Relaxed crystal structures

ScReB4 (P6/mmm), relaxed in r2SCAN:
{"group": "P6/mmm", "cell": {"a": 3.065, "c": 6.705}, "sites": [["Sc", "1a", 0, 0, 0], ["Re", "1b", 0, 0, 0.5], ["B", "4h", "1/3", "2/3", 0.2581]]}

ScWB4 (P6/mmm), relaxed in r2SCAN:
{"group": "P6/mmm", "cell": {"a": 3.065, "c": 6.761}, "sites": [["Sc", "1a", 0, 0, 0], ["W", "1b", 0, 0, 0.5], ["B", "4h", "1/3", "2/3", 0.2589]]}

ScWB4 (Pmmm), relaxed in r2SCAN:
{"group": "Pmmm", "cell": {"a": 3.059, "b": 5.314, "c": 3.358}, "sites": [["Sc", "1a", 0, 0, 0], ["W", "1f", 0.5, 0.5, 0], ["B", "2n", 0, 0.3356, 0.5], ["B", "2p", 0.5, 0.1705, 0.5]]}

ScTaB4 (Pmmm), relaxed in r2SCAN:
{"group": "Pmmm", "cell": {"a": 3.091, "b": 5.372, "c": 3.387}, "sites": [["Sc", "1a", 0, 0, 0], ["Ta", "1f", 0.5, 0.5, 0], ["B", "2n", 0, 0.3344, 0.5], ["B", "2p", 0.5, 0.1683, 0.5]]}

ScWB4 (Cmmm), no spin, relaxed in r2SCAN:
{"group": "Cmmm", "cell": {"a": 6.152, "b": 6.679, "c": 5.329}, "sites": [["Sc", "4e", 0.25, 0.25, 0], ["W", "4j", 0, 0.23, 0.5], ["B", "4k", 0, 0, 0.1672], ["B", "4l", 0, 0.5, 0.1747], ["B", "8o", 0.2543, 0, 0.3353]]}
